Relaxed structures from a DFT study of these cases:
- an O vacancy with 2 La in place of 2 Hf beside it near the interface of monoclinic HfO2(001) on amorphous SiO2
- an O vacancy near the interface of monoclinic HfO2(001) on amorphous SiO2

They can include metastable forms and reference structures, such as a clean host or a free molecule. Learned potentials proposed many of the starting structures, and made any amorphous part.

A periodic cell (Hf48La2O177Si39, charge -2), relaxed in r2SCAN:
266
Lattice="11.4649 0 0 0.1224 11.5557 0 0 0 26.6217" pbc="T T T"
O 10.531 1.786 0.103
O 0.541 4.05 0.055
O 2.896 8.617 0.076
O 7.958 8.809 0.118
O 3.477 11.293 0.076
O 1.185 6.703 0.197
O 6.188 4.152 0.279
O 2.782 2.274 0.462
O 9.657 5.277 0.518
O 0.601 9.282 0.498
O 7.468 0.224 0.606
O 5.486 7.016 0.717
Hf 5.688 11.376 0.725
Hf 3.586 6.768 0.961
Hf 10.014 8.985 0.996
Hf 0.805 2.197 1.238
Hf 7.784 4.462 1.246
Hf 9.135 0.751 1.41
Hf 4.753 3.175 1.373
Hf 0.156 5.554 1.601
Hf 2.42 10.057 1.557
O 3.654 4.89 1.741
Hf 6.846 7.953 1.702
O 1.226 0.283 1.771
O 8.336 2.654 1.798
O 5.898 9.704 1.9
O 10.669 7.334 2.016
O 5.487 1.413 2.331
O 10.145 10.65 2.386
O 0.927 3.74 2.538
O 7.758 6.13 2.455
O 3.307 8.311 2.557
O 10.839 1.703 2.743
O 8.639 8.624 2.735
O 3.889 10.916 2.748
O 6.304 3.975 2.8
O 1.694 6.223 2.847
O 3.517 2.801 3.14
O 10.331 5.078 3.203
O 8.15 0.519 3.266
O 1.251 9.682 3.251
O 5.88 7.532 3.483
Hf 7.172 2.269 3.692
Hf 2.643 4.572 3.719
Hf 9.53 6.938 3.742
Hf 0.352 11.519 3.674
Hf 4.853 9.318 3.776
Hf 3.979 1.024 3.995
Hf 8.681 10.273 4.125
Hf 10.896 3.329 4.172
Hf 6.329 5.644 4.187
Hf 1.802 7.897 4.168
O 1.959 0.686 4.417
O 8.892 2.986 4.497
O 4.341 5.308 4.5
O 6.672 9.977 4.465
O 11.262 7.468 4.626
O 5.868 1.275 4.99
O 10.568 10.534 5.045
O 1.336 3.615 5.085
O 8.232 5.912 5.089
O 3.665 8.223 5.16
O 11.197 1.45 5.349
O 6.638 3.734 5.342
O 4.389 10.703 5.348
O 9.002 8.367 5.387
O 2.106 6.053 5.464
O 3.586 2.085 5.749
O 10.522 4.417 5.912
O 1.378 8.994 5.901
O 8.291 11.3 5.9
O 5.97 6.552 6.044
Hf 1.636 1.679 6.316
Hf 8.509 4.016 6.34
Hf 6.283 10.952 6.323
Hf 10.895 8.573 6.408
Hf 3.95 6.266 6.453
Hf 9.92 0.392 6.738
Hf 5.305 2.663 6.678
Hf 0.817 5.001 6.843
Hf 7.711 7.339 6.792
Hf 3.128 9.61 6.797
O 9.035 2.238 7.145
O 6.767 9.135 7.091
O 4.402 4.445 7.173
O 2.226 11.439 7.15
O 11.478 6.88 7.394
O 6.275 1.041 7.614
O 1.608 3.269 7.679
O 8.597 5.635 7.718
O 10.89 10.241 7.651
O 3.997 7.895 7.751
O 7.013 3.602 7.932
O 0.104 1.195 7.956
O 9.39 8.14 8.048
O 4.798 10.496 7.951
O 2.477 5.777 8.136
O 4.079 2.188 8.276
O 8.794 0.052 8.49
O 11.059 4.617 8.534
O 1.967 9.201 8.504
O 6.693 7.047 8.622
Hf 7.839 1.865 8.905
Hf 5.697 8.833 8.947
Hf 1.119 11.07 8.97
Hf 3.473 3.974 9.093
Hf 10.244 6.434 9.107
Hf 0.055 2.817 9.353
Hf 7.132 5.194 9.351
Hf 9.362 9.83 9.36
Hf 4.636 0.556 9.498
Hf 2.492 7.431 9.486
O 5.133 5.02 9.75
O 7.444 9.456 9.765
O 9.545 2.344 9.895
O 2.864 11.504 9.952
O 11.228 10.109 10.226
O 6.594 0.898 10.287
O 1.827 3.392 10.252
O 8.979 5.318 10.302
O 0.498 6.55 10.313
O 4.367 7.814 10.302
O 0.412 0.991 10.518
O 7.254 3.356 10.492
O 5.272 10.185 10.488
O 4.318 2.567 10.62
O 9.728 7.893 10.744
O 2.944 5.678 10.808
O 1.868 8.675 11.017
O 8.951 10.998 11.126
O 11.072 3.81 11.192
O 6.831 6.267 11.355
Hf 4.842 6.121 11.509
Hf 9.06 3.598 11.558
Hf 7.007 10.551 11.639
Hf 1.204 4.92 11.732
Hf 10.595 0.031 11.807
La 2.478 1.538 11.834
Hf 5.878 2.235 11.808
Hf 11.517 8.238 11.819
La 3.635 9.729 11.997
Hf 8.381 7.129 12.387
O 7.58 8.868 12.454
O 4.933 4.434 12.744
O 11.009 9.883 12.747
O 9.561 1.691 12.811
O 2.487 3.617 12.854
O 1.491 6.957 12.871
O 7.159 0.627 12.989
O 7.472 3.066 13.01
O 9.19 5.003 13.016
O 4.067 7.454 12.986
O 0.599 0.721 13.23
O 10.408 7.105 13.267
O 5.5 10.48 13.27
O 4.662 1.552 13.358
O 0.303 4.796 13.506
Si 8.155 1.735 13.64
Si 3.697 4.158 13.772
Si 2.769 6.96 13.847
Si 10.442 5.555 13.899
Si 5.055 0.211 14.197
O 1.549 10.066 14.343
O 3.133 5.519 14.419
O 7.989 6.918 14.378
Si 0.689 11.469 14.595
O 3.777 11.303 14.917
O 4.066 3.305 15.089
O 2.506 7.812 15.204
O 10.683 11.121 15.198
O 8.145 1.776 15.282
O 5.956 0.488 15.508
O 10.284 5.269 15.502
O 8.986 9.076 15.535
Si 1.653 9.076 15.643
O 1.409 0.661 15.788
Si 8.202 7.655 15.763
O 0.126 8.802 16.082
Si 10.301 9.804 16.077
Si 6.874 1.535 16.296
Si 2.889 11.433 16.25
Si 4.659 3.691 16.526
O 6.769 7.885 16.455
O 6.086 2.918 16.665
O 4.783 5.298 16.702
O 2.45 9.944 16.765
Si 10.21 5.795 17.019
O 9.019 6.879 16.971
O 0.146 6.494 17.442
O 3.511 0.633 17.456
O 3.557 3.237 17.63
O 10.051 10.277 17.586
O 7.257 0.854 17.724
O 4.572 7.83 17.69
Si 6.103 8.388 17.811
Si 4.201 6.253 17.878
O 6.409 9.962 17.875
O 2.621 6.105 18.089
O 9.989 4.667 18.211
Si 3.112 1.898 18.389
O 1.532 1.825 18.705
Si 1.166 6.409 18.682
Si 7.042 11.176 18.733
Si 10.015 10.662 19.133
O 4.97 5.722 19.205
O 6.652 7.757 19.222
O 10.776 0.437 19.361
O 1.197 7.788 19.511
O 8.441 10.841 19.508
O 3.963 1.844 19.746
Si 10.707 4.415 19.67
O 0.646 5.229 19.667
Si 0.403 1.523 19.831
O 5.876 11.441 19.82
O 11.026 2.878 20.022
Si 6.126 6.466 20.043
O 10.7 9.495 20.03
O 7.363 5.474 20.304
O 1.819 10.139 20.435
Si 0.698 8.954 20.484
Si 4.799 0.843 20.687
O 9.792 4.918 20.911
O 1.172 1.014 21.186
O 3.663 0.026 21.544
O 5.86 1.713 21.525
Si 8.32 5.046 21.536
O 5.442 6.824 21.479
Si 2.186 11.251 21.573
O 5.226 4.191 21.968
O 0.596 8.454 22.027
O 7.76 3.617 22.128
Si 6.263 3.012 22.375
Si 5.029 5.692 22.563
O 8.286 6.219 22.673
O 1.709 10.604 23.004
O 3.538 5.811 23.105
Si 0.759 9.307 23.398
O 6.009 5.811 23.843
O 6.09 2.488 23.903
O 10.775 9.772 23.917
Si 7.395 6.599 23.997
O 10.141 0.658 24.323
O 7.099 8.153 24.269
O 11.255 2.939 24.419
O 1.714 4.641 24.358
O 8.287 10.375 24.497
O 3.566 1.4 24.568
Si 3.22 5.152 24.567
O 1.353 8.385 24.582
O 10.72 5.46 24.747
Si 9.818 10.721 24.799
Si 4.831 2.411 24.901
O 4.153 3.868 24.914
Si 0.34 4.317 25.073
Si 11.119 1.556 25.204
O 8.166 6.001 25.288
Si 7.277 9.394 25.322
O 1.153 0.986 25.613
O 3.457 6.203 25.706
O 5.946 10.179 25.728
Si 9.705 6.189 25.773
Si 2.778 1.051 25.954
O 10.159 7.698 25.993
Si 1.396 8.185 26.189
O 5.243 1.815 26.362
O 9.996 10.719 26.409

A periodic cell (Hf48La2O177Si39, charge -1, net moment 1 μB), relaxed in r2SCAN:
266
Lattice="11.4649 0 0 0.1224 11.5557 0 0 0 26.6217" pbc="T T T"
O 10.506 1.813 0.103
O 0.529 4.07 0.054
O 2.888 8.639 0.086
O 7.947 8.828 0.119
O 3.46 11.313 0.087
O 1.183 6.723 0.211
O 6.166 4.167 0.291
O 2.773 2.292 0.48
O 9.643 5.295 0.524
O 0.591 9.298 0.508
O 7.457 0.249 0.603
O 5.478 7.032 0.719
Hf 5.682 11.395 0.701
Hf 3.576 6.785 0.948
Hf 10.002 9.004 0.993
Hf 0.787 2.219 1.23
Hf 7.765 4.485 1.248
Hf 9.123 0.773 1.406
Hf 4.731 3.191 1.374
Hf 0.137 5.574 1.596
Hf 2.404 10.08 1.559
O 3.631 4.911 1.747
Hf 6.83 7.983 1.696
O 1.203 0.303 1.776
O 8.317 2.677 1.807
O 5.874 9.73 1.903
O 10.651 7.354 2.024
O 5.47 1.434 2.343
O 10.128 10.675 2.396
O 0.907 3.762 2.535
O 7.741 6.156 2.46
O 3.286 8.332 2.566
O 10.819 1.727 2.743
O 8.621 8.65 2.741
O 6.291 4.002 2.812
O 3.86 10.938 2.77
O 1.664 6.245 2.858
O 3.508 2.828 3.158
O 10.309 5.099 3.209
O 8.129 0.539 3.269
O 1.23 9.707 3.261
O 5.863 7.56 3.482
Hf 7.156 2.288 3.688
Hf 2.627 4.601 3.712
Hf 9.507 6.958 3.74
Hf 0.333 11.542 3.669
Hf 4.831 9.339 3.769
Hf 3.967 1.049 4
Hf 8.667 10.295 4.12
Hf 10.872 3.351 4.159
Hf 6.316 5.676 4.181
Hf 1.774 7.919 4.159
O 1.939 0.727 4.416
O 8.868 3.007 4.511
O 4.324 5.35 4.497
O 6.655 9.996 4.476
O 11.235 7.496 4.633
O 5.859 1.306 5.014
O 1.309 3.641 5.079
O 8.212 5.935 5.101
O 10.546 10.554 5.055
O 3.641 8.245 5.167
O 11.166 1.47 5.35
O 6.618 3.772 5.362
O 8.972 8.393 5.4
O 4.375 10.721 5.358
O 2.084 6.081 5.465
O 3.576 2.104 5.773
O 10.498 4.434 5.917
O 1.354 9.014 5.908
O 8.268 11.328 5.908
O 5.952 6.6 6.043
Hf 1.608 1.709 6.299
Hf 8.491 4.037 6.346
Hf 6.273 10.963 6.31
Hf 3.935 6.324 6.431
Hf 10.866 8.606 6.404
Hf 9.9 0.414 6.738
Hf 5.293 2.722 6.67
Hf 0.787 5.034 6.816
Hf 7.685 7.368 6.803
Hf 3.097 9.634 6.784
O 6.733 9.161 7.127
O 2.203 11.463 7.13
O 8.99 2.245 7.16
O 4.393 4.504 7.155
O 11.456 6.909 7.39
O 6.191 1.053 7.67
O 1.595 3.312 7.661
O 8.568 5.662 7.731
O 10.86 10.27 7.667
O 3.983 7.939 7.773
O 0.096 1.226 7.951
O 7.007 3.607 7.967
O 4.779 10.529 7.956
O 2.468 5.819 8.132
O 9.366 8.165 8.06
O 4.071 2.29 8.297
O 8.752 0.067 8.499
O 11.048 4.646 8.531
O 1.956 9.24 8.51
O 6.653 7.072 8.652
Hf 7.84 1.873 8.936
Hf 5.671 8.881 8.993
Hf 1.136 11.114 8.974
Hf 3.414 4.087 9.052
Hf 10.251 6.465 9.107
Hf 4.666 0.627 9.329
Hf 0.064 2.85 9.331
Hf 7.141 5.223 9.359
Hf 9.369 9.849 9.363
Hf 2.494 7.486 9.491
O 5.147 4.933 9.784
O 7.409 9.503 9.784
O 2.772 0.101 9.851
O 9.542 2.394 9.873
O 1.836 3.426 10.221
O 11.227 10.129 10.229
O 8.986 5.348 10.311
O 0.518 6.58 10.306
O 4.396 7.818 10.339
O 6.495 0.942 10.361
O 0.381 1.004 10.518
O 7.273 3.37 10.544
O 5.207 10.355 10.572
O 4.323 2.302 10.718
O 9.747 7.916 10.737
O 2.965 5.68 10.762
O 1.885 8.707 11.023
O 8.943 11.042 11.11
O 11.095 3.825 11.186
O 6.837 6.258 11.364
Hf 4.858 6.096 11.504
Hf 9.104 3.623 11.574
Hf 1.23 4.932 11.718
Hf 7.036 10.544 11.651
Hf 10.589 0.029 11.822
Hf 11.53 8.261 11.821
La 2.368 1.493 11.859
Hf 5.939 2.368 11.885
La 3.668 9.562 12.185
Hf 8.416 7.113 12.387
O 7.632 8.861 12.428
O 4.951 4.346 12.709
O 9.557 1.75 12.787
O 2.503 3.607 12.83
O 10.955 9.877 12.757
O 7.168 0.736 12.927
O 1.557 6.936 12.855
O 9.241 5.027 13.014
O 7.498 3.162 13.099
O 4.125 7.288 13.068
O 4.638 1.367 13.176
O 0.511 0.734 13.27
O 10.455 7.117 13.264
O 5.616 10.446 13.274
O 0.342 4.803 13.499
Si 8.176 1.791 13.656
Si 3.712 4.095 13.765
Si 10.491 5.572 13.909
Si 2.781 6.857 13.897
Si 5.058 0.148 14.184
O 1.538 10.006 14.333
O 8.009 6.914 14.36
O 3.127 5.414 14.476
Si 0.706 11.429 14.6
O 4.189 3.205 15.021
O 3.858 11.137 14.958
O 2.505 7.753 15.214
O 8.189 1.76 15.291
O 10.721 11.092 15.253
O 5.955 0.569 15.446
O 10.327 5.284 15.504
O 8.967 9.079 15.521
Si 1.625 9.012 15.635
O 1.497 0.621 15.738
Si 8.204 7.648 15.755
O 0.096 8.719 16.039
Si 10.301 9.759 16.085
Si 6.906 1.531 16.298
Si 2.922 11.341 16.257
O 6.762 7.857 16.431
Si 4.685 3.633 16.501
O 6.132 2.913 16.695
O 4.759 5.241 16.678
O 2.407 9.877 16.768
Si 10.225 5.799 17.029
O 9.029 6.878 16.957
O 3.53 0.54 17.47
O 3.543 3.146 17.544
O 0.157 6.492 17.469
O 10.068 10.183 17.606
O 7.269 0.796 17.696
O 4.57 7.776 17.668
Si 6.096 8.35 17.795
Si 4.202 6.199 17.868
O 6.388 9.928 17.865
O 2.626 6.055 18.105
O 9.988 4.666 18.208
Si 3.113 1.833 18.361
O 1.533 1.765 18.674
Si 1.177 6.38 18.708
Si 7.04 11.134 18.723
Si 10.017 10.611 19.142
O 4.998 5.667 19.178
O 6.656 7.719 19.197
O 10.771 0.395 19.342
O 1.219 7.756 19.541
O 8.437 10.793 19.495
O 3.972 1.831 19.714
Si 10.705 4.388 19.667
O 0.647 5.197 19.678
Si 0.399 1.486 19.804
O 5.881 11.429 19.808
O 11.021 2.843 19.979
Si 6.134 6.431 20.025
O 10.705 9.461 20.055
O 7.376 5.453 20.306
O 1.825 10.116 20.44
Si 0.708 8.929 20.502
Si 4.801 0.835 20.67
O 9.796 4.877 20.918
O 1.165 0.997 21.166
O 5.433 6.805 21.449
O 3.662 0.025 21.529
O 5.857 1.708 21.513
Si 8.326 5.026 21.542
Si 2.187 11.242 21.565
O 5.217 4.182 21.968
O 0.603 8.444 22.049
O 7.753 3.605 22.141
Si 6.255 3.002 22.371
Si 5.024 5.688 22.548
O 8.292 6.207 22.675
O 1.71 10.61 23.004
O 3.535 5.815 23.098
Si 0.76 9.317 23.405
O 6.003 5.821 23.829
O 6.07 2.479 23.9
O 10.778 9.787 23.93
Si 7.391 6.601 23.987
O 10.132 0.674 24.325
O 7.101 8.158 24.263
O 11.241 2.961 24.417
O 1.707 4.661 24.36
O 8.284 10.386 24.497
O 3.544 1.416 24.576
Si 3.215 5.165 24.56
O 1.351 8.398 24.595
O 10.71 5.483 24.752
Si 9.814 10.736 24.8
Si 4.815 2.422 24.899
O 4.144 3.881 24.922
Si 0.33 4.338 25.069
Si 11.1 1.582 25.204
O 8.151 6.012 25.293
Si 7.273 9.401 25.31
O 1.133 1.022 25.639
O 3.452 6.22 25.7
O 5.941 10.188 25.724
Si 9.69 6.204 25.775
Si 2.763 1.073 25.964
O 10.147 7.712 26.004
Si 1.388 8.204 26.197
O 5.226 1.828 26.365
O 9.985 10.739 26.415

A periodic cell (Hf48La2O177Si39), relaxed in r2SCAN:
266
Lattice="11.4649 0 0 0.1224 11.5557 0 0 0 26.6217" pbc="T T T"
O 10.509 1.816 0.114
O 0.536 4.07 0.061
O 2.898 8.636 0.093
O 7.952 8.826 0.125
O 3.462 11.311 0.1
O 1.194 6.724 0.222
O 6.164 4.161 0.3
O 2.78 2.291 0.487
O 9.646 5.294 0.535
O 0.599 9.298 0.513
O 7.463 0.25 0.61
O 5.49 7.023 0.728
Hf 5.69 11.392 0.69
Hf 3.586 6.781 0.942
Hf 10.009 9.003 0.993
Hf 0.792 2.22 1.233
Hf 7.765 4.487 1.251
Hf 9.13 0.774 1.409
Hf 4.726 3.185 1.37
Hf 0.141 5.575 1.597
Hf 2.408 10.076 1.564
Hf 6.835 7.987 1.699
O 1.21 0.304 1.794
O 8.318 2.679 1.819
O 3.631 4.91 1.76
O 5.869 9.729 1.909
O 10.658 7.355 2.037
O 5.471 1.437 2.351
O 10.132 10.676 2.408
O 0.908 3.764 2.543
O 7.746 6.157 2.471
O 3.288 8.328 2.579
O 8.625 8.652 2.748
O 10.825 1.728 2.755
O 6.292 4.006 2.822
O 3.854 10.933 2.792
O 1.661 6.243 2.877
O 3.498 2.819 3.159
O 10.312 5.099 3.221
O 8.131 0.54 3.276
O 1.229 9.702 3.269
O 5.868 7.559 3.494
Hf 7.156 2.287 3.685
Hf 2.631 4.597 3.711
Hf 9.511 6.957 3.74
Hf 0.339 11.539 3.672
Hf 4.833 9.335 3.775
Hf 3.968 1.048 3.999
Hf 8.672 10.296 4.116
Hf 10.874 3.352 4.16
Hf 6.316 5.675 4.18
Hf 1.778 7.918 4.161
O 1.944 0.712 4.446
O 8.869 3.006 4.524
O 4.324 5.346 4.513
O 6.659 10.001 4.481
O 11.239 7.499 4.648
O 5.858 1.301 5.022
O 1.309 3.639 5.09
O 8.211 5.932 5.114
O 10.548 10.55 5.069
O 3.644 8.238 5.183
O 11.171 1.47 5.364
O 6.615 3.766 5.373
O 8.97 8.392 5.406
O 4.378 10.712 5.38
O 2.084 6.082 5.484
O 3.577 2.116 5.772
O 10.499 4.437 5.93
O 1.361 9.03 5.921
O 8.273 11.33 5.915
O 5.953 6.593 6.058
Hf 1.616 1.715 6.304
Hf 8.492 4.039 6.344
Hf 6.281 10.963 6.307
Hf 3.939 6.319 6.434
Hf 10.869 8.615 6.4
Hf 9.906 0.415 6.736
Hf 5.292 2.715 6.666
Hf 0.786 5.04 6.814
Hf 7.688 7.366 6.795
Hf 3.103 9.633 6.788
O 6.723 9.154 7.128
O 8.999 2.25 7.177
O 4.388 4.492 7.172
O 2.243 11.482 7.187
O 11.461 6.92 7.404
O 6.189 1.056 7.68
O 1.59 3.323 7.674
O 8.577 5.668 7.747
O 10.876 10.279 7.681
O 3.98 7.939 7.792
O 0.103 1.227 7.961
O 7.011 3.61 7.976
O 4.783 10.53 7.987
O 9.365 8.177 8.057
O 2.474 5.822 8.15
O 4.043 2.259 8.299
O 8.753 0.068 8.502
O 11.048 4.66 8.547
O 1.961 9.245 8.534
O 6.66 7.072 8.665
Hf 7.842 1.871 8.929
Hf 5.682 8.871 8.99
Hf 1.145 11.118 8.983
Hf 3.421 4.079 9.051
Hf 10.244 6.479 9.099
Hf 4.664 0.617 9.326
Hf 0.046 2.86 9.32
Hf 7.149 5.222 9.361
Hf 9.376 9.852 9.355
Hf 2.494 7.486 9.486
O 5.148 4.951 9.777
O 7.411 9.52 9.777
O 9.539 2.388 9.891
O 2.792 0.046 9.992
O 1.828 3.42 10.233
O 11.234 10.145 10.235
O 8.988 5.354 10.337
O 0.527 6.602 10.311
O 6.469 0.933 10.36
O 4.391 7.833 10.366
O 0.394 1.02 10.514
O 7.266 3.36 10.552
O 5.206 10.325 10.602
O 4.322 2.358 10.705
O 9.755 7.926 10.726
O 2.966 5.677 10.768
O 1.902 8.741 11.053
O 8.941 11.054 11.106
O 11.097 3.82 11.199
O 6.835 6.249 11.372
Hf 4.863 6.082 11.496
Hf 9.104 3.625 11.584
Hf 1.21 4.971 11.713
Hf 7.051 10.526 11.653
Hf 10.583 0.041 11.809
La 2.357 1.606 11.803
Hf 11.525 8.271 11.822
Hf 5.944 2.355 11.877
La 3.693 9.527 12.163
Hf 8.427 7.094 12.384
O 7.648 8.846 12.41
O 4.965 4.332 12.697
O 10.947 9.89 12.746
O 9.566 1.724 12.811
O 2.504 3.638 12.824
O 1.564 6.939 12.847
O 7.146 0.724 12.936
O 9.249 5.009 13.041
O 4.122 7.339 13.047
O 4.573 1.233 13.075
O 7.497 3.138 13.097
O 0.611 0.674 13.206
O 10.465 7.106 13.24
O 5.631 10.376 13.285
O 0.355 4.81 13.505
Si 8.174 1.769 13.666
Si 3.729 4.102 13.758
Si 10.501 5.571 13.924
Si 2.788 6.869 13.888
Si 5.066 0.099 14.164
O 1.556 9.986 14.293
O 8.035 6.925 14.354
O 3.176 5.435 14.454
Si 0.725 11.412 14.572
O 3.846 11.099 14.913
O 4.201 3.18 14.988
O 2.503 7.743 15.211
O 10.729 11.103 15.2
O 8.181 1.733 15.296
O 5.927 0.584 15.418
O 10.354 5.311 15.519
O 8.951 9.111 15.515
Si 1.617 9.001 15.616
O 1.51 0.611 15.702
Si 8.21 7.665 15.752
O 11.545 8.725 15.985
Si 10.299 9.782 16.059
Si 2.928 11.324 16.233
Si 6.892 1.512 16.301
O 6.76 7.849 16.413
Si 4.675 3.607 16.489
O 6.123 2.894 16.689
O 4.746 5.212 16.662
O 2.391 9.871 16.745
Si 10.242 5.832 17.045
O 9.047 6.911 16.951
O 3.551 0.519 17.431
O 3.521 3.114 17.51
O 0.168 6.532 17.49
O 4.568 7.747 17.65
O 10.113 10.232 17.575
O 7.248 0.764 17.685
Si 6.09 8.327 17.784
Si 4.206 6.171 17.863
O 6.367 9.908 17.853
O 2.631 6.027 18.102
O 9.998 4.693 18.212
Si 3.118 1.799 18.343
O 1.542 1.701 18.662
Si 1.196 6.387 18.723
Si 7.034 11.1 18.72
Si 10.03 10.599 19.13
O 5.016 5.638 19.16
O 6.659 7.697 19.18
O 10.761 0.388 19.38
O 8.443 10.749 19.463
O 1.277 7.757 19.56
O 3.996 1.803 19.68
Si 10.716 4.393 19.669
O 0.653 5.208 19.688
Si 0.406 1.475 19.807
O 5.893 11.398 19.819
O 11.046 2.846 19.945
Si 6.143 6.411 20.017
O 10.723 9.428 20.01
O 7.39 5.444 20.307
O 1.824 10.133 20.443
Si 0.726 8.929 20.5
Si 4.813 0.821 20.664
O 9.806 4.858 20.925
O 1.175 1.01 21.176
O 5.433 6.79 21.434
O 3.668 0.032 21.532
O 5.868 1.704 21.496
Si 8.335 5.014 21.547
Si 2.192 11.252 21.573
O 5.221 4.172 21.966
O 0.602 8.456 22.05
O 7.758 3.596 22.146
Si 6.26 2.992 22.366
Si 5.029 5.679 22.542
O 8.303 6.196 22.679
O 1.717 10.616 23.012
O 3.542 5.807 23.098
Si 0.769 9.321 23.409
O 6.008 5.818 23.824
O 6.068 2.461 23.892
O 10.79 9.788 23.946
Si 7.399 6.591 23.986
O 10.134 0.676 24.335
O 7.113 8.149 24.266
O 11.246 2.961 24.425
O 1.714 4.659 24.368
O 8.292 10.383 24.505
O 3.541 1.407 24.581
Si 3.225 5.158 24.559
O 1.36 8.398 24.598
O 10.718 5.483 24.762
Si 9.82 10.737 24.808
Si 4.816 2.411 24.895
O 4.151 3.873 24.928
Si 0.338 4.338 25.074
Si 11.102 1.584 25.212
O 8.153 6.004 25.3
Si 7.282 9.393 25.31
O 1.134 1.024 25.66
O 3.464 6.211 25.702
O 5.949 10.179 25.726
Si 9.692 6.199 25.781
Si 2.766 1.07 25.971
O 10.151 7.707 26.017
Si 1.398 8.204 26.199
O 5.23 1.819 26.365
O 9.989 10.742 26.426
